Relaxed surfaces of N12Sr9Be4Ti2Ba (P4/nmm)

Miller indices refer to the conventional cell with roughly a = 3.9 Å, c = 63.2 Å. A slab's termination, or an adsorbate's site, needn't be the most stable one. Unless it was free, the lattice is the bulk crystal's, which may come from another functional.

A (001) slab (2 Ba, 8 Be, 24 N, 18 Sr and 4 Ti atoms), relaxed in r2SCAN with the first 45 atoms held:
56
Lattice="3.8611 0 0 0 3.8611 0 0 0 76.4121" pbc="T T F"
N 0.965 0.965 13.134
Sr 2.896 2.896 13.286
Sr 0.965 0.965 15.686
N 2.896 2.896 15.902
Be 2.896 2.896 17.444
N 2.896 2.896 18.986
Sr 0.965 0.965 19.242
Sr 2.896 2.896 21.543
N 0.965 0.965 21.796
Be 0.965 0.965 23.337
N 0.965 0.965 24.878
Sr 2.896 2.896 25.129
Sr 0.965 0.965 27.433
N 2.896 2.896 27.684
Be 2.896 2.896 29.225
N 2.896 2.896 30.766
Sr 0.965 0.965 31.019
Sr 2.896 2.896 33.32
N 0.965 0.965 33.576
Be 0.965 0.965 35.118
N 0.965 0.965 36.66
Sr 2.896 2.896 36.876
Sr 0.965 0.965 39.276
N 2.896 2.896 39.428
Ti 2.896 2.896 41.256
N 2.896 0.965 41.923
N 0.965 2.896 41.923
Ti 0.965 0.965 42.594
N 0.965 0.965 44.425
Ba 2.896 2.896 44.662
Sr 0.965 0.965 47.176
N 2.896 2.896 47.469
Be 2.896 2.896 49.014
N 2.896 2.896 50.554
Sr 0.965 0.965 50.803
Sr 2.896 2.896 53.108
N 0.965 0.965 53.359
Be 0.965 0.965 54.9
N 0.965 0.965 56.441
Sr 2.896 2.896 56.692
Sr 0.965 0.965 58.996
N 2.896 2.896 59.248
Be 2.896 2.896 60.789
N 2.896 2.896 62.329
Sr 0.965 0.965 62.581
Ba 0.965 0.965 7.821
N 2.896 2.896 8.154
Ti 2.896 2.896 9.974
N 2.896 0.965 10.643
N 0.965 2.896 10.643
Ti 0.965 0.965 11.305
Sr 2.896 2.896 64.882
N 0.965 0.965 65.134
Be 0.965 0.965 66.678
N 0.965 0.965 68.222
Sr 2.896 2.896 68.521

A (110) slab (8 Ba, 32 Be, 96 N, 72 Sr and 16 Ti atoms), relaxed in r2SCAN:
224
Lattice="5.4604 0 0 0 63.1266 0 0 0 26.7209" pbc="T T F"
N 4.187 15.59 8.117
N 4.003 47.537 8.117
Ba 2.659 18.503 8.805
Ba 0.071 44.623 8.805
Sr 0.079 12.951 9.222
Sr 2.651 50.176 9.222
Be 2.748 2.942 9.298
Be 0.063 8.837 9.286
Ti 2.934 14.898 9.336
Ti 5.301 16.448 9.332
N 5.341 18.311 9.274
Be 2.686 22.727 9.274
Be 5.447 28.619 9.296
Be 2.743 34.508 9.296
Be 0.044 40.399 9.274
N 2.85 44.815 9.274
Ti 2.89 46.679 9.332
Ti 5.257 48.229 9.336
Be 2.667 54.289 9.286
Be 5.443 60.184 9.298
Sr 0.001 1.083 9.36
N 2.73 1.397 9.424
N 2.765 4.487 9.426
Sr 0.034 4.806 9.36
Sr 2.767 6.963 9.357
N 0.034 7.29 9.421
N 0.088 10.384 9.413
Sr 2.817 10.616 9.39
Sr 5.392 20.872 9.395
N 2.67 21.175 9.377
N 2.703 24.27 9.42
Sr 5.433 24.595 9.361
Sr 2.705 26.756 9.363
N 5.434 27.073 9.423
N 0 30.164 9.424
Sr 2.729 30.481 9.36
Sr 0.001 32.646 9.36
N 2.73 32.962 9.424
N 2.756 36.053 9.423
Sr 0.026 36.37 9.363
Sr 2.758 38.532 9.361
N 0.027 38.856 9.42
N 0.06 41.952 9.377
Sr 2.799 42.255 9.395
Sr 5.373 52.511 9.39
N 2.642 52.743 9.413
N 2.696 55.837 9.421
Sr 5.424 56.164 9.357
Sr 2.697 58.321 9.36
N 5.426 58.639 9.426
N 0 61.729 9.424
Sr 2.729 62.044 9.36
N 2.875 13.073 9.451
N 5.316 50.053 9.451
N 1.378 15.677 10.4
N 1.352 47.45 10.4
N 4.111 15.697 10.715
N 4.08 47.43 10.715
Ti 2.695 16.401 11.935
N 2.689 18.203 11.867
Sr 2.677 20.886 11.946
Sr 0.053 42.241 11.946
N 0.042 44.923 11.867
Ti 0.036 46.726 11.935
Sr 2.732 1.173 12.024
N 0.001 1.406 11.976
Be 0.017 2.946 11.97
N 0.034 4.486 11.976
Sr 2.763 4.718 12.026
Sr 0.037 7.064 12.02
N 2.766 7.298 11.976
Be 2.783 8.838 11.992
N 2.803 10.379 12
Sr 0.066 10.604 11.995
Sr 2.787 12.994 12.032
N 0.05 13.207 11.991
Ti 0.03 15.021 12.005
Ba 5.415 18.447 11.992
N 5.402 21.195 11.981
Be 5.419 22.737 11.989
N 5.433 24.275 11.978
Sr 2.702 24.492 12.023
Sr 5.435 26.847 12.027
N 2.705 27.077 11.974
Be 2.717 28.617 11.969
N 2.73 30.158 11.976
Sr 5.459 30.39 12.024
Sr 2.731 32.736 12.024
N 0.001 32.969 11.976
Be 0.013 34.509 11.969
N 0.026 36.049 11.974
Sr 2.756 36.279 12.027
Sr 0.028 38.634 12.023
N 2.757 38.851 11.978
Be 2.772 40.389 11.989
N 2.789 41.932 11.981
Ba 2.775 44.68 11.992
Ti 2.7 48.106 12.005
N 2.68 49.92 11.991
Sr 5.404 50.133 12.032
Sr 2.664 52.523 11.995
N 5.388 52.747 12
Be 5.408 54.289 11.992
N 5.425 55.828 11.976
Sr 2.693 56.063 12.02
Sr 5.427 58.409 12.026
N 2.696 58.641 11.976
Be 2.713 60.181 11.97
N 2.729 61.721 11.976
Sr 5.459 61.954 12.024
N 1.372 15.729 13.319
N 1.358 47.397 13.319
N 4.102 15.729 13.402
N 4.088 47.397 13.402
Sr 0.002 1.173 14.696
N 2.731 1.406 14.745
N 2.764 4.486 14.745
Sr 0.033 4.718 14.694
Sr 2.767 7.064 14.701
N 0.036 7.298 14.745
Be 0.053 8.838 14.729
N 0.073 10.379 14.721
Sr 2.797 10.604 14.726
Sr 0.057 12.994 14.688
N 2.78 13.207 14.73
Ti 2.761 15.021 14.716
Ba 2.685 18.447 14.729
N 2.671 21.195 14.74
Be 2.688 22.737 14.732
N 2.703 24.275 14.743
Sr 5.432 24.492 14.698
Sr 2.705 26.847 14.694
N 5.435 27.077 14.746
N 5.46 30.158 14.745
Sr 2.729 30.39 14.696
Sr 0.001 32.736 14.696
N 2.731 32.969 14.745
N 2.756 36.049 14.746
Sr 0.025 36.279 14.694
Sr 2.758 38.634 14.698
N 0.027 38.851 14.743
Be 0.042 40.389 14.732
N 0.059 41.932 14.74
Ba 0.045 44.68 14.729
Ti 5.43 48.106 14.716
N 5.41 49.92 14.73
Sr 2.674 50.133 14.688
Sr 5.394 52.523 14.726
N 2.658 52.747 14.721
Be 2.677 54.289 14.729
N 2.695 55.828 14.745
Sr 5.424 56.063 14.701
Sr 2.697 58.409 14.694
N 5.427 58.641 14.745
N 5.46 61.721 14.745
Sr 2.729 61.954 14.696
Be 2.748 2.946 14.751
Ti 5.425 16.401 14.786
Sr 5.407 20.886 14.775
Be 5.447 28.617 14.751
Be 2.743 34.509 14.751
Sr 2.784 42.241 14.775
Ti 2.766 46.726 14.786
Be 5.443 60.181 14.751
N 5.419 18.203 14.854
N 2.772 44.923 14.854
N 1.381 15.697 16.006
N 1.349 47.43 16.006
N 4.109 15.677 16.321
N 4.082 47.45 16.321
N 0 1.397 17.297
N 0.035 4.487 17.295
N 2.765 7.29 17.3
N 2.819 10.384 17.308
Sr 0.087 10.616 17.331
N 0.145 13.073 17.27
Sr 2.662 20.872 17.326
N 5.401 21.175 17.344
N 5.433 24.27 17.301
N 2.704 27.073 17.298
N 2.73 30.164 17.297
N 0 32.962 17.297
N 0.026 36.053 17.298
N 2.757 38.856 17.301
N 2.79 41.952 17.344
Sr 0.069 42.255 17.326
N 2.585 50.053 17.27
Sr 2.643 52.511 17.331
N 5.372 52.743 17.308
N 5.426 55.837 17.3
N 2.696 58.639 17.295
N 2.73 61.729 17.297
Sr 2.732 1.083 17.361
Be 0.017 2.942 17.423
Sr 2.764 4.806 17.361
Sr 0.037 6.963 17.364
Be 2.793 8.837 17.435
Ti 0.203 14.898 17.385
Ti 2.571 16.448 17.389
N 2.611 18.311 17.447
Be 5.416 22.727 17.447
Sr 2.703 24.595 17.36
Sr 5.435 26.756 17.358
Be 2.717 28.619 17.425
Sr 5.46 30.481 17.361
Sr 2.731 32.646 17.361
Be 0.013 34.508 17.425
Sr 2.756 36.37 17.358
Sr 0.028 38.532 17.36
Be 2.774 40.399 17.447
N 0.119 44.815 17.447
Ti 0.159 46.679 17.389
Ti 2.527 48.229 17.385
Be 5.398 54.289 17.435
Sr 2.694 56.164 17.364
Sr 5.427 58.321 17.361
Be 2.713 60.184 17.423
Sr 5.459 62.044 17.361
Sr 2.81 12.951 17.499
Sr 5.381 50.176 17.499
Ba 5.39 18.503 17.916
Ba 2.801 44.623 17.916
N 1.457 15.59 18.604
N 1.273 47.537 18.604

A (113) slab (8 Ba, 32 Be, 96 N, 72 Sr and 16 Ti atoms), relaxed in r2SCAN with the first 97 atoms held:
224
Lattice="5.4604 0 0 2.7302 63.6557 0 0 0 28.5758" pbc="T T F"
N 2.73 57.276 11.957
Sr 2.73 37.054 12.087
N 5.46 37.301 12.119
N 2.73 16.413 12.161
Ba 5.46 16.647 12.192
Be 2.73 58.804 12.156
Be 5.46 38.829 12.317
N 2.73 60.332 12.354
Sr 5.46 60.581 12.386
Sr 2.73 19.141 12.515
N 5.46 40.36 12.516
N 5.46 19.431 12.553
Sr 2.73 40.651 12.553
Sr 2.73 62.866 12.683
N 5.46 63.115 12.715
Be 5.46 20.963 12.752
Be 2.73 0.988 12.913
Ba 5.46 43.144 12.877
N 2.73 43.379 12.907
N 5.46 22.49 12.95
Sr 2.73 22.737 12.982
N 2.73 2.515 13.111
Sr 5.46 2.766 13.144
Ti 2.73 45.195 13.143
N 1.365 13.755 13.193
N 4.095 13.755 13.193
Sr 5.46 25.023 13.279
N 2.73 25.272 13.311
Ti 5.46 46.522 13.315
Sr 2.73 5.048 13.44
N 5.46 5.302 13.473
Be 2.73 26.8 13.509
N 5.46 48.334 13.55
Sr 2.73 48.485 13.57
Be 5.46 6.832 13.671
N 2.73 28.328 13.708
Sr 5.46 28.578 13.74
N 5.46 8.36 13.87
Sr 2.73 8.575 13.898
Sr 5.46 50.866 13.879
N 2.73 51.08 13.906
Sr 2.73 30.862 14.036
N 5.46 31.112 14.069
Be 2.73 52.608 14.105
Sr 5.46 10.955 14.206
N 2.73 11.106 14.226
Be 5.46 32.64 14.267
N 2.73 54.138 14.303
Sr 5.46 54.392 14.336
Ti 2.73 12.918 14.461
N 5.46 34.168 14.465
Sr 2.73 34.417 14.498
Ti 5.46 14.245 14.633
N 4.095 45.685 14.583
N 6.826 45.685 14.583
Sr 2.73 56.674 14.632
N 5.46 56.925 14.665
Sr 5.46 36.703 14.794
N 2.73 36.95 14.826
N 5.46 16.061 14.869
Ba 2.73 16.296 14.899
Be 5.46 58.453 14.863
Be 2.73 38.477 15.024
N 5.46 59.98 15.061
Sr 2.73 60.23 15.094
Sr 5.46 18.79 15.223
N 2.73 40.009 15.223
N 2.73 19.08 15.261
Sr 5.46 40.299 15.261
Sr 5.46 62.515 15.39
N 2.73 62.764 15.422
Be 2.73 20.612 15.459
Be 5.46 0.636 15.621
Ba 2.73 42.793 15.584
N 5.46 43.027 15.615
N 2.73 22.139 15.658
Sr 5.46 22.386 15.69
N 5.46 2.164 15.819
Sr 2.73 2.415 15.851
N 1.365 13.404 15.901
N 4.095 13.404 15.901
Ti 5.46 44.843 15.85
Sr 2.73 24.672 15.986
N 5.46 24.921 16.019
Ti 2.73 46.171 16.023
Sr 5.46 4.697 16.148
N 2.73 4.95 16.18
Be 5.46 26.449 16.217
N 2.73 47.983 16.258
Sr 5.46 48.134 16.277
Be 2.73 6.48 16.379
N 5.46 27.977 16.415
Sr 2.73 28.227 16.447
N 2.73 8.009 16.577
Sr 5.46 8.223 16.605
Sr 2.73 50.514 16.586
N 5.46 50.729 16.614
Ti 5.46 47.246 8.099
N 5.46 49.067 8.167
Sr 2.73 49.2 8.311
Sr 5.46 51.529 8.58
N 2.73 51.763 8.647
Be 2.73 53.314 8.716
N 2.73 54.834 9.047
Sr 5.46 55.17 9.038
N 4.1 46.629 9.168
N 6.821 46.629 9.168
N 5.46 16.692 9.335
Sr 2.73 57.305 9.32
Ti 5.46 14.845 9.395
Ba 2.73 16.923 9.359
N 5.46 57.624 9.41
Be 5.46 59.173 9.472
Ba 2.73 43.841 9.776
N 5.46 60.692 9.786
Sr 2.73 60.995 9.768
Sr 5.46 19.339 9.926
N 2.73 19.671 9.986
Be 2.73 21.232 10.062
N 5.46 43.905 10.15
Sr 5.46 63.158 10.057
N 2.73 63.451 10.145
Be 5.46 1.346 10.219
N 2.73 22.759 10.375
Sr 5.46 23.101 10.372
Ti 5.46 45.654 10.436
N 5.46 2.864 10.539
Sr 2.73 3.183 10.528
N 1.339 14.227 10.481
N 4.121 14.227 10.481
Sr 2.73 25.263 10.643
Ti 2.73 46.983 10.622
N 5.46 25.581 10.728
Sr 5.46 5.338 10.812
Be 5.46 27.134 10.807
N 2.73 5.64 10.902
N 2.73 48.787 10.896
Sr 5.46 48.864 10.934
Be 2.73 7.196 10.963
N 5.46 28.656 11.132
Sr 2.73 28.981 11.131
Sr 2.73 51.287 11.216
N 5.46 51.464 11.204
N 2.73 8.717 11.276
Sr 5.46 8.973 11.316
Sr 2.73 11.297 11.439
Sr 5.46 31.144 11.411
Be 5.46 52.991 11.399
N 2.73 31.46 11.506
N 5.46 11.433 11.619
Be 2.73 33.017 11.563
N 5.46 54.518 11.588
Sr 2.73 54.738 11.662
Ti 5.46 13.259 11.766
Ti 2.73 14.612 11.892
N 2.73 34.543 11.864
Sr 5.46 34.842 11.86
N 4.08 46.088 11.875
N 6.841 46.088 11.875
Sr 5.46 57.058 11.971
Sr 5.46 30.534 16.746
Sr 2.73 10.646 16.843
N 2.73 30.754 16.831
N 5.46 10.743 16.927
Be 5.46 52.262 16.858
N 5.46 53.821 16.88
Be 2.73 32.29 16.955
Sr 2.73 54.129 16.97
N 2.73 33.824 17.112
Sr 5.46 34.099 17.132
Ti 5.46 12.561 17.168
Sr 5.46 56.281 17.248
N 2.73 56.595 17.234
Ti 2.73 13.915 17.341
N 4.08 45.207 17.288
N 6.841 45.207 17.288
Sr 2.73 36.447 17.537
N 2.73 15.735 17.598
N 5.46 36.719 17.575
Be 2.73 58.113 17.56
N 2.73 59.662 17.638
Be 5.46 38.252 17.715
Sr 5.46 59.966 17.73
Sr 2.73 18.339 17.752
N 5.46 18.657 17.842
Ba 5.46 15.875 18.029
N 5.46 39.801 17.96
Sr 2.73 62.129 18.001
N 5.46 62.438 17.994
Be 5.46 20.186 18.146
Sr 2.73 40.151 18.085
N 5.46 21.74 18.209
Be 2.73 0.301 18.32
Sr 2.73 22.039 18.305
Ba 5.46 42.735 18.326
N 2.73 1.851 18.399
Ti 2.73 44.68 18.423
Sr 5.46 2.166 18.49
N 1.385 12.943 18.604
N 4.076 12.943 18.604
Sr 5.46 24.198 18.604
N 2.73 24.495 18.591
N 2.73 42.866 18.566
Sr 2.73 4.322 18.76
N 5.46 4.646 18.754
Be 2.73 26.014 18.902
N 2.73 27.56 18.961
Sr 5.46 27.855 19.045
Be 5.46 6.171 19.082
N 5.46 7.724 19.155
Sr 2.73 7.99 19.204
Sr 2.73 29.998 19.382
N 5.46 30.282 19.356
Sr 5.46 10.317 19.481
N 2.73 10.47 19.594
Be 5.46 31.804 19.619
N 5.46 33.345 19.619
Ti 2.73 12.299 19.667
Sr 2.73 33.584 19.716
N 2.73 35.942 20.115
Sr 5.46 35.728 20.152
N 2.73 38.988 20.268
Be 2.73 37.462 20.376
Sr 5.46 39.367 20.383

A (104) slab (6 Ba, 24 Be, 72 N, 54 Sr and 12 Ti atoms), relaxed in r2SCAN with the first 68 atoms held:
168
Lattice="3.8611 0 0 0 64.9884 0 0 0 27.6415" pbc="T T F"
N 2.896 16.936 11.569
N 2.896 49.694 11.634
Sr 0.965 9.144 11.65
Sr 0.965 41.709 11.668
Sr 0.965 25.829 11.758
Sr 0.965 58.322 11.757
Sr 2.896 2.996 12.134
Sr 2.896 35.489 12.133
Sr 2.896 19.609 12.223
Sr 2.896 52.174 12.241
N 0.965 11.624 12.257
N 0.965 44.382 12.322
Sr 0.965 29.311 12.609
Sr 0.965 61.805 12.609
N 2.896 5.48 12.741
Ti 0.965 13.399 12.691
N 2.896 37.97 12.74
N 2.896 14.046 12.85
Ti 0.965 46.16 12.757
N 2.896 46.813 12.916
Be 2.896 6.978 13.108
Sr 2.896 23.131 13.085
Be 2.896 39.466 13.106
Sr 2.896 55.628 13.086
N 0.965 31.793 13.217
N 0.965 64.287 13.217
N 2.896 8.475 13.474
Ba 0.965 16.707 13.501
N 2.896 40.966 13.474
Sr 0.965 49.383 13.545
Be 0.965 0.795 13.583
Be 0.965 33.29 13.583
N 2.896 25.614 13.692
N 2.896 58.109 13.693
N 0.965 2.292 13.949
N 0.965 34.786 13.949
Sr 2.896 11.017 14.096
Be 2.896 27.111 14.059
Ba 2.896 43.693 14.141
Be 2.896 59.605 14.059
N 0.965 19.434 14.168
N 0.965 51.925 14.167
N 2.896 28.607 14.425
N 2.896 61.102 14.425
Be 0.965 20.934 14.535
Be 0.965 53.422 14.533
Sr 0.965 4.772 14.556
Sr 0.965 37.27 14.557
N 0.965 13.588 14.725
N 0.965 46.354 14.792
Ti 2.896 14.24 14.885
N 0.965 22.43 14.901
N 0.965 54.921 14.9
Sr 2.896 31.09 15.032
Ti 2.896 47.002 14.95
Sr 2.896 63.584 15.032
N 2.896 16.019 15.32
Sr 0.965 8.227 15.401
Sr 0.965 40.792 15.418
N 2.896 48.777 15.384
Sr 0.965 24.911 15.508
Sr 0.965 57.404 15.508
Sr 2.896 2.079 15.884
Sr 2.896 34.571 15.884
N 0.965 10.706 16.008
Sr 2.896 18.691 15.974
Sr 2.896 51.256 15.991
N 0.965 43.464 16.072
Sr 0.965 10.099 8.103
Sr 0.965 42.812 8.084
Sr 2.896 4.015 8.584
Sr 2.896 36.585 8.597
N 0.965 45.321 8.59
N 0.965 12.47 8.742
Ti 0.965 14.24 8.979
N 2.896 15.025 9.037
Ti 0.965 47.073 8.964
Sr 0.965 30.348 9.07
N 2.896 47.866 9.078
Sr 0.965 62.816 9.067
N 2.896 6.344 9.304
Be 2.896 7.86 9.308
N 2.896 38.92 9.334
Be 2.896 40.438 9.274
N 2.896 42.017 9.449
N 2.896 9.426 9.52
Sr 2.896 24.098 9.526
Sr 2.896 56.599 9.52
Ba 0.965 17.745 9.728
N 0.965 0.163 9.78
Be 0.965 1.684 9.772
N 0.965 32.688 9.793
Be 0.965 34.211 9.767
Sr 0.965 50.394 9.93
N 0.965 3.251 9.993
N 0.965 35.781 9.982
Be 2.896 27.97 10.245
N 2.896 58.935 10.247
Be 2.896 60.46 10.25
N 2.896 26.443 10.251
Ba 2.896 44.734 10.341
Sr 2.896 11.984 10.361
N 2.896 29.544 10.464
N 2.896 62.032 10.471
N 0.965 20.187 10.697
Be 0.965 21.72 10.714
N 0.965 52.721 10.684
Be 0.965 54.246 10.701
Sr 0.965 5.752 10.834
Sr 0.965 38.289 10.849
N 0.965 14.47 10.931
N 0.965 23.297 10.929
N 0.965 55.817 10.935
N 0.965 47.206 10.953
Ti 2.896 15.163 11.06
Ti 2.896 47.927 11.113
Sr 2.896 32.083 11.306
Sr 2.896 64.566 11.302
Sr 0.965 28.317 16.335
Sr 0.965 60.823 16.34
Ti 0.965 12.473 16.529
Ti 0.965 45.238 16.581
N 2.896 4.584 16.706
N 2.896 13.195 16.689
N 2.896 37.104 16.712
N 2.896 45.93 16.711
Sr 2.896 22.112 16.792
Sr 2.896 54.648 16.807
Be 2.896 6.154 16.94
Be 2.896 38.681 16.928
N 2.896 40.213 16.944
N 2.896 7.68 16.958
N 0.965 30.857 17.178
N 0.965 63.357 17.171
Ba 0.965 15.666 17.3
Sr 0.965 48.416 17.28
N 0.965 1.465 17.394
Be 0.965 32.431 17.396
N 0.965 33.958 17.391
Be 0.965 64.928 17.392
N 2.896 57.149 17.649
Sr 2.896 10.006 17.712
N 2.896 24.619 17.659
N 2.896 27.712 17.849
Be 2.896 26.189 17.875
Ba 2.896 42.656 17.913
Be 2.896 58.717 17.87
N 2.896 60.237 17.862
Sr 0.965 3.802 18.121
Sr 0.965 36.303 18.115
N 0.965 50.974 18.122
N 0.965 18.383 18.192
N 0.965 21.48 18.308
Be 0.965 52.541 18.334
N 0.965 54.056 18.338
Be 0.965 19.962 18.367
N 0.965 12.534 18.564
Sr 2.896 30.052 18.571
N 0.965 45.375 18.605
Sr 2.896 62.573 18.575
Ti 2.896 13.327 18.677
Ti 2.896 46.16 18.662
N 2.896 47.93 18.9
Sr 0.965 23.815 19.045
N 2.896 15.079 19.052
Sr 0.965 56.385 19.058
Sr 2.896 50.301 19.539
Sr 2.896 17.588 19.558

A (105) slab (6 Ba, 24 Be, 72 N, 54 Sr and 12 Ti atoms), relaxed in r2SCAN with the first 70 atoms held:
168
Lattice="3.8611 0 0 0 66.0126 0 0 0 28.0432" pbc="T T F"
Sr 2.896 2.555 11.726
N 2.896 29.123 11.776
Sr 0.965 62.37 11.849
N 0.965 22.929 11.9
N 2.896 16.504 11.954
Sr 2.896 56.176 11.974
Sr 0.965 49.916 12.078
N 0.965 11.161 12.339
Ba 2.896 44.201 12.349
Sr 0.965 37.764 12.399
N 2.896 5 12.473
Sr 2.896 31.567 12.523
Sr 0.965 25.372 12.647
N 0.965 64.814 12.597
N 2.896 58.619 12.721
Sr 2.896 19.135 12.759
N 0.965 52.418 12.843
Be 2.896 6.475 12.924
Ti 0.965 12.909 12.873
Be 0.965 0.275 13.047
N 2.896 13.546 13.068
N 0.965 46.82 13.15
Be 2.896 60.092 13.171
Ti 2.896 47.458 13.345
Be 0.965 53.892 13.294
N 2.896 7.949 13.375
N 0.965 1.748 13.498
Sr 0.965 41.232 13.46
Sr 2.896 34.995 13.571
N 2.896 61.565 13.622
Sr 0.965 28.8 13.695
N 0.965 55.367 13.745
Sr 2.896 22.603 13.819
Ba 0.965 16.166 13.869
N 2.896 49.206 13.88
Sr 2.896 10.451 14.14
Sr 0.965 4.19 14.245
N 2.896 37.437 14.318
N 0.965 43.863 14.264
N 0.965 31.243 14.443
Sr 2.896 64.009 14.369
Sr 0.965 57.812 14.493
N 2.896 25.047 14.567
Sr 2.896 51.647 14.626
N 0.965 18.85 14.69
Be 2.896 38.91 14.769
Ti 0.965 45.614 14.8
N 0.965 12.982 14.914
Be 0.965 32.717 14.893
Be 2.896 26.521 15.017
N 2.896 46.256 14.996
Ti 2.896 13.624 15.111
Be 0.965 20.327 15.142
N 2.896 40.387 15.22
Sr 0.965 7.591 15.285
N 0.965 34.19 15.344
Sr 2.896 1.425 15.418
N 2.896 27.994 15.468
Sr 0.965 61.241 15.542
N 2.896 15.375 15.646
N 0.965 21.8 15.592
Sr 2.896 55.047 15.666
Sr 0.965 48.787 15.77
N 0.965 10.032 16.031
Ba 2.896 43.072 16.041
Sr 0.965 36.635 16.092
N 2.896 3.87 16.166
Sr 2.896 30.438 16.215
Sr 0.965 24.243 16.339
N 0.965 63.685 16.289
Sr 0.965 9.861 8.123
Sr 2.896 3.782 8.234
Sr 0.965 63.619 8.367
Sr 2.896 57.413 8.493
Sr 0.965 51.162 8.676
N 0.965 12.208 8.881
N 2.896 6.066 9.089
Be 2.896 7.576 9.194
Ti 0.965 13.96 9.216
N 0.965 65.898 9.22
Be 0.965 1.401 9.295
N 2.896 14.749 9.318
N 2.896 59.695 9.344
N 0.965 48.107 9.357
Be 2.896 61.214 9.417
N 2.896 9.126 9.501
N 0.965 53.484 9.474
Be 0.965 55.004 9.544
N 0.965 2.952 9.601
Ti 2.896 48.522 9.705
N 2.896 62.765 9.726
Sr 0.965 42.47 9.933
N 0.965 56.557 9.858
Sr 2.896 36.181 10.061
N 2.896 50.375 10.077
Ba 0.965 17.415 10.174
Sr 0.965 29.922 10.271
Sr 2.896 23.741 10.408
Sr 2.896 11.613 10.471
Sr 0.965 5.377 10.585
N 0.965 44.923 10.635
Sr 2.896 65.214 10.714
Sr 0.965 59.022 10.828
N 2.896 38.476 10.926
N 0.965 32.22 11.014
Be 2.896 39.998 10.984
Ti 0.965 46.688 10.973
Sr 2.896 52.85 10.982
Be 0.965 33.744 11.105
N 0.965 14.085 11.178
N 2.896 26.072 11.152
Ti 2.896 14.76 11.346
N 0.965 19.863 11.289
N 2.896 41.568 11.262
N 2.896 47.441 11.27
Be 2.896 27.585 11.352
N 0.965 35.302 11.413
Be 0.965 21.38 11.487
Sr 0.965 8.693 11.634
Sr 2.896 18.014 16.429
Be 2.896 5.407 16.598
N 2.896 57.513 16.643
Ti 0.965 11.77 16.652
Be 0.965 65.224 16.711
N 2.896 6.917 16.798
N 0.965 51.278 16.767
N 0.965 0.725 16.912
N 2.896 12.472 16.851
N 0.965 45.567 16.866
Be 2.896 59.069 16.955
Ti 2.896 46.363 17.132
Be 0.965 52.838 17.06
N 0.965 54.357 17.147
N 2.896 60.592 17.053
Sr 2.896 33.792 17.236
Sr 0.965 40.065 17.151
Sr 0.965 27.584 17.345
N 2.896 48.145 17.364
Sr 2.896 21.377 17.458
Ba 0.965 14.92 17.608
Sr 0.965 3.058 17.66
Sr 2.896 9.238 17.684
Sr 2.896 62.891 17.794
Sr 0.965 56.65 18.004
Sr 2.896 50.481 18.145
N 2.896 36.279 18.216
N 0.965 42.64 18.227
N 0.965 30.039 18.345
N 2.896 23.805 18.473
Be 2.896 37.837 18.519
Ti 0.965 44.53 18.481
N 0.965 17.562 18.641
N 2.896 39.363 18.606
N 0.965 11.702 18.685
Be 0.965 31.592 18.65
N 0.965 33.114 18.716
Ti 2.896 12.494 18.845
Be 2.896 25.36 18.773
N 2.896 26.879 18.829
N 2.896 44.999 18.799
Be 0.965 19.129 18.905
N 0.965 20.645 18.939
N 2.896 14.218 19.318
Sr 0.965 35.402 19.568
Sr 2.896 29.162 19.692
Ba 2.896 41.727 19.726
Sr 0.965 22.937 19.813
Sr 2.896 16.716 19.964
